Relaxed crystal structures

Y2Ge (P-62m), relaxed in PBEsol:
{"group": "P-62m", "cell": {"a": 7.851, "c": 4.161}, "sites": [["Y", "3f", 0.4045, 0, 0], ["Y", "3g", 0.7357, 0, 0.5], ["Ge", "1a", 0, 0, 0], ["Ge", "2d", "1/3", "2/3", 0.5]]}
